Relaxed surfaces of Nb3Sb2Te5 (P42/mnm)

Miller indices refer to the conventional cell with roughly a = 9.9 Å, c = 9.9 Å. A slab's termination, or an adsorbate's site, needn't be the most stable one. Unless it was free, the lattice is the bulk crystal's, which may come from another functional.

A (110) slab (24 Nb, 16 Sb and 40 Te atoms), relaxed in r2SCAN with the first 28 atoms held:
80
Lattice="9.8941 0 0 0 13.9947 0 0 0 28.7873" pbc="T T F"
Nb 3.389 0 12.645
Nb 6.505 0 12.645
Te 1.666 2.32 12.645
Te 8.228 2.32 12.645
Sb 3.364 4.717 12.645
Sb 6.53 4.717 12.645
Nb 1.558 6.997 12.645
Nb 8.336 6.997 12.645
Sb 3.364 9.278 12.645
Sb 6.53 9.278 12.645
Te 1.666 11.674 12.645
Te 8.228 11.674 12.645
Te 4.947 1.755 14.387
Te 0 5.255 14.4
Te 0 8.74 14.4
Te 4.947 12.24 14.387
Sb 1.583 0 14.926
Sb 8.312 0 14.926
Nb 0 2.419 15.024
Te 3.281 6.997 14.966
Te 6.613 6.997 14.966
Nb 0 11.576 15.024
Nb 4.947 4.619 15.064
Nb 4.947 9.376 15.064
Te 2.474 3.499 16.144
Te 7.421 3.499 16.144
Te 2.474 10.496 16.144
Te 7.421 10.496 16.144
Te 4.947 4.722 7.256
Te 0 11.86 7.307
Sb 1.491 6.943 7.792
Sb 8.403 6.943 7.792
Te 3.255 13.964 7.751
Te 6.64 13.964 7.751
Nb 0 9.357 8.25
Nb 4.947 2.221 8.258
Nb 0 4.675 8.362
Nb 4.947 11.828 8.427
Te 2.336 3.355 9.029
Te 7.558 3.355 9.029
Te 2.641 10.391 9.013
Te 7.253 10.391 9.013
Nb 4.947 4.5 10.182
Te 3.289 6.938 10.164
Te 6.605 6.938 10.164
Nb 0 11.496 10.233
Sb 1.574 13.954 10.231
Sb 8.32 13.954 10.231
Nb 4.947 9.36 10.276
Nb 0 2.4 10.353
Te 4.947 1.736 10.963
Te 0 5.249 11.008
Te 0 8.724 10.958
Te 4.947 12.229 11.046
Nb 4.947 2.376 17.225
Nb 4.947 11.619 17.227
Te 3.306 0 17.29
Te 6.588 0 17.29
Nb 0 4.588 17.313
Sb 1.546 6.998 17.343
Sb 8.348 6.998 17.343
Nb 0 9.408 17.311
Te 0 1.804 17.912
Te 4.947 5.215 17.871
Te 4.947 8.778 17.872
Te 0 12.189 17.912
Nb 1.469 -0.001 19.492
Nb 8.425 -0.001 19.492
Nb 3.457 6.997 19.472
Nb 6.438 6.997 19.472
Sb 3.376 2.222 19.686
Sb 6.518 2.222 19.686
Sb 3.375 11.771 19.687
Sb 6.519 11.771 19.687
Te 1.76 4.758 19.791
Te 8.134 4.758 19.791
Te 1.759 9.236 19.791
Te 8.135 9.236 19.791
Te 4.947 6.993 21.717
Te 0 0 21.76

A (111) slab (24 Nb, 16 Sb and 40 Te atoms), relaxed in r2SCAN:
80
Lattice="13.9947 0 0 6.9974 12.1185 0 0 0 26.2063" pbc="T T F"
Te 6.997 12.058 7.674
Sb 13.995 5.806 8.182
Te 11.883 9.296 8.153
Te 16.106 9.296 8.153
Nb 2.424 1.423 8.509
Nb 11.571 1.423 8.509
Nb 6.997 9.263 8.515
Te 5.251 0.897 8.739
Te 8.744 0.897 8.739
Te 3.424 4.121 8.788
Te 10.57 4.121 8.788
Te 5.159 7.115 8.807
Te 8.835 7.115 8.807
Te 13.995 2.96 9.047
Sb 9.468 10.705 9.195
Sb 18.522 10.705 9.195
Nb 13.995 10.786 9.432
Nb 11.619 6.736 9.455
Nb 16.37 6.736 9.455
Sb 13.995 8.054 10.291
Sb 6.997 4.09 10.415
Nb 6.997 1.249 11.103
Sb 2.281 1.298 11.195
Sb 11.713 1.298 11.195
Nb 4.57 5.424 11.174
Nb 9.425 5.424 11.174
Te 6.997 9.405 11.217
Te 12.263 5.061 11.708
Te 15.727 5.061 11.708
Te 10.506 8.082 11.713
Te 17.484 8.082 11.713
Te 12.248 11.096 11.686
Te 15.741 11.096 11.686
Te 4.681 2.679 12.108
Te 9.314 2.679 12.108
Nb 13.995 2.797 12.138
Sb 6.997 6.635 12.173
Nb 9.4 10.711 12.17
Nb 18.589 10.711 12.17
Te 13.995 0.021 13.012
Te 13.995 8.054 13.195
Sb 6.997 1.44 14.033
Nb 11.592 9.483 14.037
Nb 16.398 9.483 14.037
Nb 13.995 5.279 14.068
Te 4.681 5.396 14.098
Te 9.314 5.396 14.098
Te 12.263 3.014 14.498
Te 15.727 3.014 14.498
Te 8.744 9.097 14.52
Te 19.246 9.097 14.52
Te 10.487 12.112 14.493
Te 17.503 12.112 14.493
Nb 4.57 2.652 15.033
Nb 9.425 2.652 15.033
Sb 11.713 6.778 15.011
Sb 16.276 6.778 15.011
Te 13.995 10.789 14.989
Nb 6.997 6.826 15.103
Sb 6.997 3.986 15.791
Sb 13.995 0.022 15.915
Nb 2.375 1.339 16.752
Nb 11.619 1.339 16.752
Nb 6.997 9.407 16.774
Sb 11.524 9.489 17.011
Sb 16.465 9.489 17.011
Te 13.995 5.115 17.159
Te 5.159 0.961 17.399
Te 8.835 0.961 17.399
Te 3.424 3.955 17.418
Te 10.57 3.955 17.418
Te 5.251 7.179 17.468
Te 8.744 7.179 17.468
Nb 11.571 6.652 17.698
Nb 16.418 6.652 17.698
Nb 13.995 10.931 17.691
Sb 13.995 2.27 18.024
Te 9.109 10.898 18.053
Te 18.881 10.898 18.053
Te 13.995 8.136 18.532

A (110) slab (24 Nb, 16 Sb and 40 Te atoms), relaxed in r2SCAN with the first 32 atoms held:
80
Lattice="9.8941 0 0 0 13.9947 0 0 0 28.2487" pbc="T T F"
Nb 1.558 0 12.107
Nb 8.336 0 12.107
Sb 3.364 2.281 12.107
Sb 6.53 2.281 12.107
Te 1.666 4.677 12.107
Te 8.228 4.677 12.107
Nb 3.389 6.997 12.107
Nb 6.505 6.997 12.107
Te 1.666 9.318 12.107
Te 8.228 9.318 12.107
Sb 3.364 11.714 12.107
Sb 6.53 11.714 12.107
Te 4.947 5.243 13.849
Te 4.947 8.752 13.849
Te 0 1.742 13.861
Te 0 12.253 13.861
Te 3.281 0 14.427
Te 6.613 0 14.427
Sb 1.583 6.997 14.387
Sb 8.312 6.997 14.387
Nb 4.947 2.379 14.525
Nb 0 4.579 14.486
Nb 0 9.416 14.486
Nb 4.947 11.616 14.525
Te 2.474 3.499 15.605
Te 7.421 3.499 15.605
Te 2.474 10.496 15.605
Te 7.421 10.496 15.605
Nb 0 2.419 16.725
Nb 4.947 4.619 16.685
Nb 4.947 9.376 16.685
Nb 0 11.576 16.725
Te 3.258 6.997 7.222
Te 6.637 6.997 7.222
Sb 1.461 0 7.304
Sb 8.434 0 7.304
Nb 0 2.333 7.827
Nb 0 11.661 7.827
Nb 4.947 4.836 7.875
Nb 4.947 9.159 7.875
Te 2.509 3.509 8.337
Te 7.385 3.509 8.337
Te 2.509 10.486 8.337
Te 7.385 10.486 8.337
Te 3.309 0 9.612
Te 6.585 0 9.612
Nb 4.947 2.469 9.703
Sb 1.553 6.997 9.668
Sb 8.341 6.997 9.668
Nb 4.947 11.526 9.703
Nb 0 4.501 9.774
Nb 0 9.494 9.774
Te 0 1.731 10.46
Te 4.947 5.255 10.487
Te 4.947 8.74 10.487
Te 0 12.264 10.46
Sb 1.562 0 16.809
Sb 8.332 0 16.809
Te 3.3 6.997 16.763
Te 6.594 6.997 16.763
Te 4.947 1.761 17.315
Te 0 5.243 17.336
Te 0 8.752 17.336
Te 4.947 12.234 17.315
Nb 3.428 0 18.972
Nb 6.466 0 18.972
Nb 1.543 6.997 18.989
Nb 8.352 6.997 18.989
Sb 3.376 4.758 19.138
Sb 6.518 4.758 19.138
Sb 3.376 9.236 19.138
Sb 6.518 9.236 19.138
Te 1.713 2.252 19.204
Te 8.181 2.252 19.204
Te 1.713 11.743 19.204
Te 8.181 11.743 19.204
Te 4.947 1.379 20.961
Te 0 5.629 20.97
Te 0 8.366 20.97
Te 4.947 12.616 20.961

A (211) slab (36 Nb, 24 Sb and 60 Te atoms), relaxed in r2SCAN:
120
Lattice="13.9936 0 0 0.0023 17.139 0 0 0 26.9046" pbc="T T F"
Te 13.876 3.224 7.323
Te 3.218 10.361 7.318
Sb 0.737 0.063 7.365
Te 3.255 1.608 7.387
Te 8.957 4.081 8.298
Te 8.889 12.76 8.337
Te 5.13 4.31 8.356
Te 5.248 12.862 8.452
Sb 2.265 15.098 8.547
Te 11.779 15.225 8.508
Te 2.109 6.644 8.556
Sb 11.986 6.512 8.653
Te 6.948 9.299 8.706
Sb 7.046 0.711 8.825
Nb 6.997 6.425 8.805
Nb 7.001 14.994 8.826
Nb 2.313 3.806 8.906
Nb 11.656 3.759 8.956
Nb 2.472 12.304 8.959
Nb 11.5 12.473 9.134
Te 9.488 7.544 9.84
Sb 4.58 7.572 9.918
Te 4.613 16.195 9.931
Nb 4.527 1.971 10.016
Nb 4.561 10.529 10.01
Nb 9.392 10.498 10.019
Te 0.032 13.316 10.043
Sb 9.348 16.191 9.962
Nb 9.411 1.955 10.14
Nb 0.061 16.215 10.109
Sb 13.971 4.776 10.193
Nb 0.032 7.628 10.249
Te 12.202 9.976 10.151
Te 12.213 1.397 10.356
Te 1.719 9.956 10.447
Te 1.726 1.441 10.504
Te 6.954 2.821 11.377
Sb 6.978 5.742 11.434
Sb 7.002 11.328 11.397
Te 3.476 4.286 11.465
Te 10.514 4.269 11.515
Te 3.52 12.828 11.515
Te 7.027 14.274 11.484
Te 10.423 12.831 11.552
Te 1.747 15.694 12.409
Te 12.256 15.691 12.393
Te 1.756 7.122 12.478
Te 12.244 7.134 12.462
Nb 0.004 0.887 12.717
Sb 4.729 0.922 12.72
Nb 9.413 6.616 12.739
Nb 13.99 9.433 12.732
Te 4.664 9.534 12.699
Sb 9.262 9.532 12.685
Te 9.313 0.935 12.819
Nb 4.589 6.632 12.769
Sb 0.033 12.326 12.847
Nb 4.593 15.174 12.763
Nb 9.398 15.196 12.791
Te 13.961 3.782 12.902
Te 7.028 7.646 14.003
Nb 2.407 4.797 14.136
Te 11.676 10.493 14.086
Nb 2.405 13.393 14.141
Nb 11.594 13.371 14.114
Sb 6.965 16.241 14.057
Te 2.332 1.894 14.205
Sb 11.727 1.896 14.219
Nb 6.999 1.995 14.173
Nb 11.576 4.812 14.165
Sb 2.266 10.506 14.184
Nb 6.992 10.542 14.188
Te 5.239 4.306 14.427
Te 8.745 4.295 14.442
Te 5.251 12.874 14.496
Te 8.735 12.876 14.511
Te 3.52 7.142 15.44
Te 10.475 7.159 15.389
Te 13.965 14.293 15.42
Te 3.478 15.74 15.39
Te 10.568 15.736 15.353
Sb 13.988 0.1 15.508
Sb 0.018 5.686 15.471
Te 0.042 8.607 15.527
Te 5.27 9.987 16.401
Te 5.276 1.472 16.457
Te 8.777 10.032 16.548
Nb 6.964 3.8 16.656
Sb 7.018 6.652 16.712
Te 8.787 1.452 16.754
Nb 11.579 9.473 16.765
Nb 6.937 12.352 16.796
Nb 2.435 0.9 16.895
Nb 11.597 0.93 16.885
Nb 2.469 9.457 16.889
Sb 11.644 12.376 16.943
Te 6.966 15.251 16.862
Sb 2.416 3.857 16.987
Te 2.385 12.372 16.973
Te 11.501 3.884 17.064
Nb 9.491 16.095 17.771
Nb 9.333 7.669 17.949
Nb 4.526 16.263 17.945
Nb 4.682 7.622 17.999
Nb 13.993 5.003 18.1
Sb 13.943 10.717 18.08
Nb 13.991 13.574 18.078
Te 0.048 2.13 18.198
Te 4.887 4.785 18.348
Sb 9.003 4.916 18.251
Te 9.213 13.342 18.397
Sb 4.732 13.47 18.358
Te 1.866 7.118 18.549
Te 1.75 15.706 18.453
Te 12.032 7.347 18.606
Te 12.102 15.807 18.567
Te 3.741 9.82 19.518
Sb 6.258 11.365 19.54
Te 3.778 1.068 19.587
Te 7.113 8.204 19.582

A (101) slab (24 Nb, 16 Sb and 40 Te atoms), relaxed in r2SCAN with the first 28 atoms held:
80
Lattice="9.8958 0 0 0 13.9936 0 0 0 28.7727" pbc="T T F"
Nb 1.556 0.019 12.617
Sb 6.561 2.258 12.616
Te 8.255 4.657 12.618
Nb 3.392 7.016 12.617
Sb 8.283 9.255 12.616
Te 6.589 11.654 12.618
Te 3.307 2.337 12.655
Sb 1.613 4.736 12.658
Nb 6.503 6.976 12.657
Te 1.641 9.334 12.655
Sb 3.335 11.733 12.658
Nb 8.34 13.973 12.657
Te 0 1.748 14.386
Te 4.939 5.245 14.387
Te 4.948 8.745 14.386
Te 0.009 12.242 14.387
Sb 1.613 6.974 14.896
Sb 3.335 13.971 14.896
Te 6.589 0.017 14.975
Nb 4.948 2.395 15.033
Nb 9.868 4.597 15.035
Te 8.255 7.014 14.975
Nb 0 9.392 15.033
Nb 4.976 11.593 15.035
Te 2.475 3.503 16.129
Te 7.421 3.49 16.141
Te 2.473 10.5 16.129
Te 7.423 10.487 16.141
Te 0.001 4.812 7.278
Te 4.947 11.809 7.278
Te 6.566 6.951 7.733
Te 8.277 13.948 7.733
Sb 3.413 6.959 7.782
Sb 1.535 13.956 7.782
Nb 9.878 2.306 8.247
Nb 4.966 9.302 8.247
Nb 4.921 4.746 8.397
Nb 0.027 11.742 8.397
Te 2.598 3.381 9.028
Te 7.241 3.355 8.986
Te 2.349 10.378 9.028
Te 7.603 10.352 8.986
Te 1.615 6.936 10.141
Te 3.333 13.933 10.141
Nb 9.888 4.5 10.201
Sb 8.272 6.964 10.237
Nb 4.955 11.497 10.201
Sb 6.572 13.961 10.237
Nb 4.926 2.377 10.303
Nb 0.022 9.374 10.303
Te 9.876 1.729 10.949
Te 4.967 8.726 10.949
Te 4.95 5.235 11.023
Te 9.893 12.232 11.023
Sb 8.3 0.022 17.338
Nb 0.036 2.386 17.254
Nb 4.951 4.606 17.26
Te 3.343 6.976 17.269
Sb 6.544 7.019 17.338
Nb 4.912 9.382 17.254
Nb 9.893 11.603 17.26
Te 1.605 13.973 17.269
Te 4.947 1.789 17.881
Te 0.018 5.187 17.877
Te 0.001 8.786 17.881
Te 4.93 12.184 17.877
Nb 3.435 0.033 19.457
Nb 8.443 6.936 19.477
Nb 1.512 7.03 19.457
Nb 6.401 13.933 19.477
Sb 8.214 2.126 19.593
Sb 6.63 9.123 19.593
Sb 3.273 4.79 19.667
Sb 1.675 11.787 19.667
Te 1.671 2.289 19.83
Te 6.626 4.742 19.779
Te 3.277 9.285 19.83
Te 8.218 11.739 19.779
Te 4.893 0.008 21.724
Te 0.054 7.005 21.724

A (112) slab (36 Nb, 24 Sb and 60 Te atoms), relaxed in r2SCAN:
120
Lattice="13.9947 0 0 0 17.139 0 0 0 26.9409" pbc="T T F"
Te 0 12.102 7.262
Te 3.374 10.281 7.438
Te 10.62 10.281 7.438
Sb 0 3.511 7.506
Te 5.048 4.146 8.322
Te 8.947 4.146 8.322
Te 5.155 12.909 8.432
Te 8.839 12.909 8.432
Sb 2.027 15.189 8.534
Sb 11.967 15.189 8.534
Te 2.116 6.682 8.605
Te 11.879 6.682 8.605
Te 6.997 9.206 8.83
Nb 6.997 15.056 8.833
Sb 6.997 0.804 8.913
Nb 6.997 6.396 8.859
Nb 2.292 12.385 8.925
Nb 11.702 12.385 8.925
Nb 2.331 3.878 8.995
Nb 11.663 3.878 8.995
Te 4.511 16.164 9.849
Te 9.484 16.164 9.849
Sb 4.575 7.605 9.951
Sb 9.419 7.605 9.951
Nb 4.569 10.559 10.012
Nb 9.425 10.559 10.012
Nb 4.547 1.957 10.087
Nb 9.448 1.957 10.087
Sb 0 4.808 10.236
Nb 0 7.657 10.247
Nb 0 16.172 10.24
Te 1.749 1.413 10.329
Te 12.246 1.413 10.329
Te 0 13.325 10.283
Te 1.719 9.971 10.477
Te 12.276 9.971 10.477
Sb 6.997 2.728 11.378
Te 6.997 11.42 11.41
Te 3.481 4.278 11.527
Te 10.514 4.278 11.527
Te 6.997 5.663 11.462
Te 3.475 12.851 11.493
Te 10.52 12.851 11.493
Sb 6.997 14.347 11.487
Te 1.752 7.136 12.483
Te 12.243 7.136 12.483
Te 1.737 15.696 12.486
Te 12.257 15.696 12.486
Nb 0 0.869 12.741
Sb 4.716 9.495 12.695
Sb 9.278 9.495 12.695
Te 4.663 0.959 12.769
Te 9.332 0.959 12.769
Nb 4.609 6.607 12.785
Nb 9.385 6.607 12.785
Nb 0 9.469 12.775
Nb 4.554 15.196 12.761
Nb 9.441 15.196 12.761
Te 0 3.727 12.923
Sb 0 12.365 12.981
Te 6.997 7.695 14.018
Sb 6.997 16.196 13.959
Sb 2.281 1.926 14.246
Sb 11.714 1.926 14.246
Nb 6.997 1.952 14.165
Nb 2.388 4.814 14.156
Nb 11.607 4.814 14.156
Te 2.335 10.463 14.172
Te 11.66 10.463 14.172
Nb 6.997 10.553 14.2
Nb 2.443 13.365 14.18
Nb 11.551 13.365 14.18
Te 5.246 4.286 14.458
Te 8.749 4.286 14.458
Te 5.26 12.865 14.455
Te 8.735 12.865 14.455
Te 3.516 7.144 15.414
Te 10.478 7.144 15.414
Te 3.522 15.71 15.448
Te 10.472 15.71 15.448
Te 0 0.002 15.531
Te 0 5.758 15.479
Sb 0 14.213 15.454
Sb 0 8.694 15.562
Te 5.278 1.451 16.464
Te 8.716 1.451 16.464
Te 5.249 10.009 16.612
Te 8.746 10.009 16.612
Nb 6.997 3.765 16.694
Sb 6.997 6.613 16.705
Nb 6.997 12.389 16.701
Te 6.997 15.236 16.658
Nb 2.428 0.863 16.929
Nb 11.567 0.863 16.929
Nb 2.45 9.465 16.854
Nb 11.544 9.465 16.854
Sb 2.422 3.816 16.99
Sb 11.573 3.816 16.99
Te 2.487 12.396 17.092
Te 11.508 12.396 17.092
Nb 4.666 7.543 17.945
Nb 9.329 7.543 17.945
Sb 0 10.618 18.028
Nb 4.705 16.175 18.016
Nb 9.29 16.175 18.016
Te 0 2.215 18.11
Nb 0 5.026 18.082
Nb 0 13.505 18.108
Te 4.881 4.739 18.336
Te 9.113 4.739 18.336
Sb 4.97 13.372 18.407
Sb 9.025 13.372 18.407
Te 1.842 15.652 18.509
Te 12.153 15.652 18.509
Te 1.949 7.275 18.619
Te 12.046 7.275 18.619
Sb 6.997 7.911 19.435
Te 3.623 1.141 19.503
Te 10.372 1.141 19.503
Te 6.997 16.459 19.679

A (212) slab (48 Nb, 32 Sb and 80 Te atoms), relaxed in r2SCAN:
160
Lattice="13.9936 0 0 -6.9979 20.9919 0 0 0 28.0863" pbc="T T F"
Te 1.362 8.721 7.269
Te -1.368 8.804 7.263
Sb 7.002 20.745 7.413
Te 2.186 12.545 7.916
Sb -2.074 12.6 8.019
Te 3.5 0.962 8.24
Te 10.519 1.018 8.233
Nb 7.064 12.728 8.248
Sb 0.048 5.239 8.309
Te 9.291 11.047 8.341
Te 6.991 17.832 8.423
Nb -4.738 19.532 8.413
Nb 4.733 19.556 8.403
Sb 4.865 11.087 8.511
Nb 2.458 3.716 8.736
Nb 11.564 3.744 8.746
Nb 0.027 10.813 8.707
Te -0.004 16.144 8.85
Te 0.001 2.21 8.975
Te 5.121 14.621 9.038
Te 5.243 4.145 9.065
Te 8.74 4.164 9.058
Te 8.878 14.652 9.085
Te 4.786 7.797 9.408
Sb 9.102 7.813 9.469
Te 6.978 0.642 9.581
Nb -0.02 7.879 9.655
Nb 2.334 14.739 9.761
Nb -2.354 14.78 9.803
Te -3.416 17.531 9.821
Te 3.387 17.533 9.766
Sb 2.373 6.236 10.097
Te 11.533 6.295 10.057
Sb -0.033 13.199 10.227
Nb -2.446 20.191 10.217
Nb 2.447 20.209 10.201
Nb 6.963 6.123 10.309
Sb 0.017 18.627 10.565
Te -1.768 9.908 10.746
Te 1.768 9.889 10.747
Sb 6.993 11.627 10.742
Te -5.261 20.414 10.925
Te 5.256 20.43 10.913
Nb 7.012 3.207 11.208
Nb 4.613 10.097 11.276
Nb 9.381 10.127 11.266
Sb 7.015 17.093 11.309
Te 2.327 3.105 11.402
Sb 11.742 3.139 11.406
Te -3.497 12.81 11.567
Te 3.493 12.807 11.551
Nb 4.55 15.53 11.741
Te 7.019 8.555 11.786
Nb -4.571 15.518 11.794
Nb 0.015 1.462 11.92
Sb 4.765 1.535 11.886
Te 9.317 1.564 11.868
Te 5.244 5.226 12.408
Te 8.745 5.238 12.408
Te 0.01 6.95 12.367
Te 6.972 14.063 12.362
Te -1.739 15.738 12.426
Te 1.731 15.735 12.395
Te -2.349 19.439 12.937
Sb 2.276 19.468 12.919
Nb 2.407 5.476 12.994
Nb 11.569 5.504 12.987
Te -0.026 12.396 13.021
Nb 6.977 19.512 13
Te 3.512 8.153 13.183
Te 10.468 8.167 13.188
Nb -2.416 10.845 13.424
Nb 2.408 10.867 13.407
Sb -0.025 3.92 13.461
Sb -4.736 17.825 13.503
Nb -0.019 17.807 13.48
Te 4.656 17.846 13.463
Sb 6.974 2.311 13.981
Te 5.251 11.067 13.968
Te 8.733 11.068 13.971
Te 1.74 0.593 14.118
Te 12.251 0.592 14.116
Sb 0.017 9.349 14.106
Sb 7.016 7.74 14.626
Te -4.662 14.806 14.623
Nb 0.012 14.845 14.606
Sb 4.729 14.827 14.584
Nb 4.583 0.794 14.679
Nb 9.407 0.815 14.662
Te 3.479 3.507 14.903
Te 10.517 3.494 14.898
Nb 4.584 6.184 15.092
Nb 9.416 6.157 15.099
Nb 7.01 13.14 15.086
Te 2.342 13.213 15.15
Te 0.019 20.256 15.065
Sb -2.282 13.184 15.167
Te 6.981 4.711 15.719
Te -1.754 6.423 15.678
Te 1.747 6.434 15.678
Te -1.738 16.917 15.691
Te 1.732 16.915 15.661
Te 7.014 18.589 15.724
Te -2.326 10.096 16.219
Sb 2.227 10.125 16.2
Nb 6.976 10.199 16.167
Te -0.028 3.105 16.3
Nb -4.557 17.123 16.346
Nb 4.564 17.135 16.292
Te -3.5 19.845 16.535
Te 3.491 19.842 16.519
Sb 9.242 8.522 16.68
Te 4.664 8.556 16.684
Nb 11.603 1.534 16.821
Nb 2.378 1.563 16.81
Sb 6.972 15.559 16.778
Nb -0.021 8.454 16.878
Te 5.254 12.238 17.162
Te 8.73 12.223 17.173
Sb -0.002 0.034 17.344
Te 5.223 1.771 17.339
Te 8.759 1.752 17.34
Sb -0.024 14.025 17.522
Nb 0.028 5.538 17.778
Nb -2.454 12.443 17.886
Nb 2.439 12.462 17.869
Sb 0.026 19.453 17.859
Sb 4.618 5.425 17.989
Te 9.451 5.366 18.029
Te -3.394 15.12 18.321
Te 3.409 15.121 18.266
Nb -2.341 17.913 18.325
Nb 2.347 17.872 18.284
Nb 7.011 3.781 18.431
Te 0.013 11.018 18.506
Sb 11.882 3.847 18.617
Te 2.205 3.864 18.679
Te -1.749 7.497 19.028
Te 1.748 7.516 19.021
Te -5.128 18.032 19.049
Te 5.109 18 19.001
Te 6.99 9.451 19.112
Te -0.003 16.508 19.237
Nb 9.42 7.917 19.34
Nb 6.964 0.847 19.38
Nb 4.533 7.945 19.351
Sb 2.126 0.573 19.576
Te 11.694 0.613 19.745
Nb 4.731 13.12 19.673
Nb 9.254 13.096 19.683
Te 6.996 14.82 19.663
Sb 6.943 6.421 19.777
Te 3.491 10.698 19.846
Nb 6.923 19.925 19.838
Te -3.528 10.642 19.853
Sb 2.067 20.052 20.068
Te -2.193 20.107 20.17
Sb 6.985 11.908 20.674
Te 5.629 2.94 20.817
Te 8.359 2.856 20.824

A (221) slab (48 Nb, 32 Sb and 80 Te atoms), relaxed in r2SCAN with the first 78 atoms held:
160
Lattice="13.9947 0 0 6.9974 20.989 0 0 0 29.6432" pbc="T T F"
Nb 9.416 17.117 11.738
Nb 18.573 17.117 11.738
Te 13.995 3.129 11.776
Nb 6.997 10.19 11.811
Sb 11.714 10.167 11.803
Sb 16.275 10.167 11.803
Sb 6.997 4.743 12.304
Te 12.253 6.41 12.336
Te 15.737 6.41 12.336
Te 12.253 16.908 12.326
Te 15.737 16.908 12.326
Sb 6.997 18.576 12.358
Nb 4.579 6.202 12.924
Nb 9.416 6.202 12.924
Nb 6.997 13.129 12.851
Sb 11.714 13.151 12.859
Sb 16.275 13.151 12.859
Te 13.995 20.19 12.886
Te 3.499 3.497 13.156
Te 10.496 3.497 13.156
Nb 4.619 0.805 13.349
Nb 9.376 0.805 13.349
Sb 6.997 7.727 13.36
Te 9.318 14.752 13.425
Te 18.672 14.752 13.425
Nb 13.995 14.854 13.461
Te 1.755 0.579 13.987
Te 12.24 0.579 13.987
Te 6.997 2.343 13.998
Te 13.995 9.315 13.963
Te 5.243 11.079 13.973
Te 8.752 11.079 13.973
Nb 13.995 17.793 14.5
Te 9.318 17.895 14.536
Te 18.672 17.895 14.536
Sb 13.995 3.931 14.601
Nb 11.616 10.853 14.611
Nb 16.374 10.853 14.611
Te 3.499 8.161 14.805
Te 10.496 8.161 14.805
Nb 2.419 5.456 15.036
Nb 11.576 5.456 15.036
Te 13.995 12.457 15.074
Nb 6.997 19.518 15.11
Sb 11.714 19.495 15.102
Sb 16.275 19.495 15.102
Te 5.255 5.248 15.624
Te 8.74 5.248 15.624
Sb 6.997 14.071 15.603
Te 12.253 15.738 15.635
Te 15.737 15.738 15.635
Sb 13.995 6.915 15.656
Nb 13.995 1.468 16.149
Sb 4.717 1.491 16.157
Sb 9.278 1.491 16.157
Te 6.997 8.529 16.185
Nb 9.416 15.53 16.223
Nb 18.573 15.53 16.223
Te 10.496 12.825 16.454
Te 17.493 12.825 16.454
Nb 4.619 10.133 16.648
Nb 9.376 10.133 16.648
Te 2.32 3.091 16.723
Te 11.674 3.091 16.723
Sb 6.997 17.055 16.658
Nb 6.997 3.193 16.759
Te 12.24 9.907 17.286
Te 15.749 9.907 17.286
Te 6.997 11.671 17.296
Te 13.995 18.643 17.262
Te 8.752 20.407 17.272
Te 19.237 20.407 17.272
Nb 6.997 6.132 17.798
Te 2.32 6.234 17.834
Te 11.674 6.234 17.834
Sb 13.995 13.259 17.899
Nb 11.616 20.181 17.91
Nb 16.374 20.181 17.91
Te 5.629 2.753 7.264
Te 8.365 2.753 7.264
Te 11.951 19.791 7.704
Te 16.037 19.791 7.703
Nb 6.997 0.646 8.631
Te 12.627 7.539 8.848
Te 15.363 7.539 8.848
Sb 13.995 16.618 8.858
Nb 6.997 3.587 9.639
Sb 2.214 3.749 9.554
Sb 11.783 3.748 9.553
Te 13.995 11.057 9.685
Te 10.443 15.404 9.683
Te 17.546 15.404 9.683
Nb 11.67 17.91 9.703
Nb 16.319 17.91 9.703
Te 4.705 5.289 9.997
Te 9.291 5.288 9.997
Nb 11.577 12.594 10.216
Nb 16.413 12.594 10.216
Sb 13.995 19.346 10.213
Nb 13.995 5.493 10.277
Te 13.995 0.097 10.489
Te 13.995 14.196 10.503
Te 5.231 12.19 10.605
Te 8.764 12.189 10.605
Te 5.195 1.636 10.667
Te 8.8 1.636 10.667
Te 4.77 8.563 11.138
Te 9.224 8.562 11.138
Nb 13.995 8.436 11.227
Nb 2.34 1.538 11.349
Nb 11.654 1.538 11.349
Sb 6.997 15.656 11.349
Te 10.412 19.785 11.402
Te 17.578 19.785 11.402
Sb 4.715 7.817 18.331
Sb 9.279 7.817 18.331
Nb 11.601 14.757 18.278
Nb 16.388 14.757 18.278
Nb 13.995 7.882 18.428
Te 10.611 17.548 18.361
Te 17.378 17.548 18.361
Te 6.997 0.714 18.533
Te 5.273 4.088 18.827
Te 8.722 4.088 18.827
Te 5.197 14.605 18.935
Te 8.798 14.605 18.935
Sb 13.995 16.052 19.048
Sb 13.995 2.383 19.059
Te 6.997 17.855 19.323
Nb 13.995 10.812 19.385
Nb 2.49 3.871 19.455
Nb 11.505 3.871 19.455
Sb 4.592 10.943 19.546
Sb 9.402 10.943 19.546
Te 3.49 1.063 19.925
Te 10.504 1.062 19.925
Sb 13.995 5.323 19.942
Nb 9.181 19.523 19.863
Nb 18.808 19.523 19.863
Nb 6.997 12.596 20.028
Te 11.814 12.585 20.165
Te 16.176 12.586 20.165
Te 12.248 8.848 20.63
Te 15.741 8.848 20.63
Te 6.997 6.841 20.745
Te 13.995 0.042 20.798
Nb 6.997 15.534 20.896
Nb 4.569 8.434 20.965
Nb 9.426 8.434 20.965
Sb 6.997 1.59 21.333
Nb 4.684 3.191 21.334
Nb 9.311 3.191 21.334
Te 6.997 9.973 21.433
Te 3.478 5.65 21.466
Te 10.517 5.65 21.466
Sb 8.535 17.735 21.999
Sb 19.454 17.734 21.999
Sb 6.998 4.368 22.315
Te 5.635 13.54 22.397
Te 8.359 13.54 22.397
